Relaxed surfaces of HfZr4N5 (I4/m)

Miller indices refer to the conventional cell with roughly a = 7.3 Å, c = 4.6 Å. A slab's termination, or an adsorbate's site, needn't be the most stable one. Unless it was free, the lattice is the bulk crystal's, which may come from another functional.

A (001) slab with NH3 added as an adsorbate (H3Hf4N21Zr16), relaxed in r2SCAN with the first 20 atoms held:
44
Lattice="7.2373 0 0 0 7.2373 0 0 0 21.8534" pbc="T T F"
N 2.901 1.483 6.209
N 5.754 2.901 6.209
N 1.483 4.336 6.209
N 4.336 5.754 6.209
N 0 0 6.261
Zr 5.061 0.728 6.357
Zr 0.728 2.176 6.357
Hf 3.619 3.619 6.391
Zr 6.51 5.061 6.357
Zr 2.176 6.51 6.357
N 5.116 0.725 8.468
N 0.725 2.121 8.468
N 3.619 3.619 8.484
N 6.513 5.116 8.468
N 2.121 6.513 8.468
Hf 0 0 8.58
Zr 2.911 1.43 8.592
Zr 5.807 2.911 8.592
Zr 1.43 4.326 8.592
Zr 4.326 5.807 8.592
N 0 0 10.846
Zr 5.064 0.708 10.781
Zr 0.708 2.172 10.782
Hf 3.618 3.618 10.782
Zr 6.53 5.065 10.781
Zr 2.172 6.53 10.781
N 2.902 1.49 10.89
N 5.748 2.902 10.888
N 1.489 4.336 10.889
N 4.336 5.748 10.887
Zr 2.894 1.449 13.014
Zr 5.789 2.894 13.011
Zr 1.45 4.343 13.012
Zr 4.343 5.788 13.01
Hf -0.001 0 13.058
N 5.097 0.718 13.126
N 0.717 2.139 13.129
N 3.619 3.62 13.075
N 6.519 5.097 13.129
N 2.139 6.52 13.13
N 7.181 0.025 15.446
H 6.259 0.318 15.759
H 0.62 0.676 15.837
H 0.128 6.347 15.849

A (001) slab with NH3 added as an adsorbate (H3Hf4N21Zr16), relaxed in r2SCAN with the first 20 atoms held:
44
Lattice="7.2373 0 0 0 7.2373 0 0 0 21.8534" pbc="T T F"
N 2.901 1.483 6.209
N 5.754 2.901 6.209
N 1.483 4.336 6.209
N 4.336 5.754 6.209
N 0 0 6.261
Zr 5.061 0.728 6.357
Zr 0.728 2.176 6.357
Hf 3.619 3.619 6.391
Zr 6.51 5.061 6.357
Zr 2.176 6.51 6.357
N 5.116 0.725 8.468
N 0.725 2.121 8.468
N 3.619 3.619 8.484
N 6.513 5.116 8.468
N 2.121 6.513 8.468
Hf 0 0 8.58
Zr 2.911 1.43 8.592
Zr 5.807 2.911 8.592
Zr 1.43 4.326 8.592
Zr 4.326 5.807 8.592
Zr 5.039 0.713 10.776
Zr 0.724 2.18 10.775
Hf 3.615 3.608 10.792
Zr 6.527 5.05 10.767
Zr 2.194 6.54 10.777
N 7.232 0.002 10.873
N 2.894 1.497 10.872
N 5.749 2.89 10.889
N 1.498 4.348 10.887
N 4.342 5.736 10.891
Zr 5.798 2.897 13.008
Zr 1.438 4.348 13.006
Zr 4.35 5.79 13.012
Hf 0 7.233 12.975
N 5.105 0.716 13.132
Zr 2.896 1.443 13.079
N 0.714 2.136 13.129
N 3.621 3.617 13.072
N 6.523 5.102 13.135
N 2.135 6.519 13.133
N 2.945 1.529 15.522
H 3.184 2.467 15.835
H 3.639 0.896 15.908
H 2.048 1.291 15.936
